Relaxed structures from a DFT study of the aqueous equilibrium [RuO2F2(H2O)2] + HF ⇌ [RuOF3(OH)(H2O)] + H2O

They can include metastable forms and fragments. Learned potentials proposed many of the starting structures.

A dissolved species (3 F, 3 H, 3 O and 1 Ru atoms, triplet), relaxed in B3LYP-D4 in a continuum of water:
10
pbc="F F F"
Ru 0.102 -0.529 0.531
F 0.402 0.932 1.716
F 1.948 -0.556 0.165
F -0.197 -1.849 -0.805
O 0.068 -1.655 1.776
O 0.372 0.96 -1.123
O -1.637 0.016 0.332
H 1.171 0.82 -1.66
H -0.371 1.023 -1.749
H -1.86 0.839 0.817

A dissolved species (3 F, 3 H, 3 O and 1 Ru atoms, singlet), relaxed in B3LYP-D4 in a continuum of water:
10
pbc="F F F"
Ru 0.322 0.308 -0.739
F 0.874 -1.473 -0.388
F 1.838 0.92 0.267
F -0.477 1.985 -0.379
O -1.414 -0.33 -0.88
O 0.853 0.507 -2.249
O -0.243 0.092 1.49
H -1.419 -1.309 -0.857
H -0.868 -0.627 1.684
H 0.534 -0.072 2.051

A dissolved species (3 F, 1 H, 2 O and 1 Ru atoms, singlet), relaxed in B3LYP-D4 in a continuum of water:
7
pbc="F F F"
Ru -0.112 0.321 0.23
F -0.697 1.738 -0.847
F 1.529 1.239 0.136
F -1.472 -0.615 -0.677
O -0.531 0.345 1.78
O 0.928 -1.142 -0.166
H 0.355 -1.885 -0.455

A dissolved species with 12 outer waters (3 F, 27 H, 15 O and 1 Ru atoms, singlet), relaxed in B3LYP-D4 in a continuum of water:
46
pbc="F F F"
Ru 2.744 2.361 -1.065
F 2.66 1.628 0.72
F 2.419 2.733 -2.903
F 3.911 0.89 -1.613
O 3.963 3.398 -0.782
O 1.413 0.722 -1.462
O 1.169 3.25 -0.749
H 0.503 0.714 -1.016
H 0.827 3.189 0.214
H 1.789 -0.202 -1.351
O 0.738 0.056 1.951
H 1.47 0.593 1.591
H 0.981 -0.895 1.79
O -2.351 2.627 0.676
H -3.073 2.332 1.251
H -1.953 1.8 0.305
O -0.87 0.522 -0.218
H -1.29 -0.311 -0.547
H -0.418 0.287 0.631
O 0.098 3.351 1.62
H 0.391 2.652 2.226
H -0.843 3.128 1.407
O -2.843 -1.51 2.938
H -2.351 -0.672 3.136
H -3.673 -1.223 2.529
O -1.502 -3.115 1.22
H -1.805 -4.024 1.363
H -1.997 -2.554 1.877
O 0.57 0.182 -4.129
H 0.888 0.546 -3.276
H -0.205 0.719 -4.355
O 2.046 -1.84 -1.246
H 2.909 -2.153 -1.557
H 1.379 -2.134 -1.929
O 0.086 -2.337 -3.016
H 0.168 -1.481 -3.495
H -0.673 -2.208 -2.402
O -1.894 -1.848 -1.135
H -1.818 -2.402 -0.315
H -2.829 -1.873 -1.387
O 1.219 -2.526 1.327
H 0.28 -2.814 1.264
H 1.512 -2.378 0.399
O -1.388 0.749 3.493
H -0.571 0.559 2.971
H -1.787 1.513 3.049

A dissolved species with 12 outer waters (3 F, 27 H, 15 O and 1 Ru atoms, singlet), relaxed in B3LYP-D4 in a continuum of water:
46
pbc="F F F"
Ru 1.882 2.782 0.438
F 3.184 1.451 0.86
F 0.214 3.654 0.145
F 1.793 2.124 -1.412
O 2.931 3.974 0.088
O 0.592 1.035 0.555
O 1.463 2.899 2.22
H 0.205 0.835 1.462
H 1.868 2.144 2.781
H 0.998 0.155 0.271
O 0.079 -1.682 -2.287
H 0.136 -2.427 -2.93
H -0.788 -1.763 -1.829
O 0.24 0.877 -3.291
H 0.797 1.327 -2.625
H 0.173 -0.054 -2.968
O 1.43 -1.402 0.075
H 0.735 -1.811 0.643
H 1.118 -1.587 -0.845
O -2.132 2.146 -2.9
H -2.809 1.758 -3.474
H -1.29 1.669 -3.129
O 2.029 0.825 3.679
H 1.088 0.562 3.587
H 2.518 0.122 3.185
O -0.765 -2.197 1.564
H -0.948 -3.063 1.958
H -1.394 -2.095 0.806
O -2.062 1.09 -0.381
H -2.185 1.523 -1.262
H -1.101 1.152 -0.193
O -2.182 -1.593 -0.678
H -2.244 -0.603 -0.59
H -3.073 -1.901 -0.9
O -0.567 0.257 2.804
H -0.72 -0.663 2.487
H -1.437 0.721 2.72
O 3.266 -1.222 2.255
H 3.183 -2.08 2.698
H 2.747 -1.316 1.429
O -2.866 1.633 2.192
H -3.701 1.18 2.386
H -2.722 1.505 1.224
O 0.358 -3.697 -4.157
H 0.271 -4.594 -3.798
H -0.311 -3.652 -4.859

A dissolved species with 12 outer waters (3 F, 25 H, 14 O and 1 Ru atoms, singlet), relaxed in B3LYP-D4 in a continuum of water:
43
pbc="F F F"
Ru -3.741 -0.221 -0.575
F -5.423 -0.623 0.163
F -4.69 -0.299 -2.211
F -3.135 -0.986 1.054
O -3.155 1.28 -0.555
O -2.626 -1.391 -1.392
H -1.854 -1.745 -0.775
O 0.358 -0.733 1.897
H 1.086 -0.323 1.376
H 0.756 -1.465 2.428
O 2.053 0.304 0.038
H 1.919 -0.272 -0.746
H 2.851 0.859 -0.142
O 0.059 -4.538 1.246
H -0.178 -3.801 0.636
H 0.671 -5.096 0.743
O -0.583 -2.228 -0.169
H -0.327 -1.65 0.601
H 0.08 -2.003 -0.872
O -1.445 3.066 1.27
H -1.008 3.729 1.824
H -1.553 2.271 1.855
O 1.208 -2.983 3.22
H 2.167 -3.122 3.24
H 0.869 -3.618 2.541
O 4.079 2.095 -0.461
H 4.665 1.849 -1.193
H 3.494 2.807 -0.825
O 2.227 3.955 -1.289
H 1.427 3.388 -1.144
H 2.226 4.158 -2.237
O 0.19 2.205 -0.747
H 0.782 1.522 -0.351
H -0.405 2.514 -0.017
O -1.699 0.81 2.774
H -2.443 0.31 2.397
H -0.91 0.27 2.516
O 1.112 -1.254 -2.064
H 0.539 -0.575 -2.509
H 1.553 -1.749 -2.769
O -0.546 0.725 -2.917
H -0.37 1.334 -2.155
H -0.282 1.222 -3.705

A dissolved species with 12 outer waters (3 F, 25 H, 14 O and 1 Ru atoms, singlet), relaxed in B3LYP-D4 in a continuum of water:
43
pbc="F F F"
Ru -1.058 2.999 -1.684
F -1.529 3.828 -3.304
F 0.545 3.989 -1.907
F -2.361 1.739 -2.226
O -1.616 3.541 -0.271
O 0.06 1.587 -1.522
H -0.412 0.618 -1.515
O 0.88 3.611 1.618
H 1.529 3.116 1.055
H 1.398 3.952 2.362
O -3.322 -0.813 -0.459
H -3.509 -1.61 0.059
H -3.3 -0.07 0.2
O -0.576 1.382 2.222
H -0.105 2.242 2.063
H -0.672 1.323 3.185
O -0.863 -0.717 -1.505
H -1.78 -0.797 -1.118
H -0.253 -1.276 -0.949
O 2.199 -2.773 -2.606
H 1.467 -2.418 -3.169
H 2.249 -3.717 -2.821
O 0.047 -1.672 -3.945
H -0.385 -1.289 -3.146
H 0.292 -0.908 -4.489
O 0.993 -2.131 -0.224
H 1.504 -2.456 -1.005
H 0.84 -2.899 0.379
O 1.651 -0.203 1.598
H 0.809 0.267 1.8
H 1.433 -0.849 0.882
O 1.769 -2.225 3.483
H 1.213 -1.984 4.24
H 1.75 -1.436 2.887
O 0.68 -4.04 1.722
H -0.244 -4.22 1.953
H 1.016 -3.445 2.438
O 2.424 1.976 0.032
H 1.732 1.886 -0.653
H 2.292 1.175 0.591
O -3.165 1.256 1.29
H -3.397 2.1 0.874
H -2.228 1.361 1.586
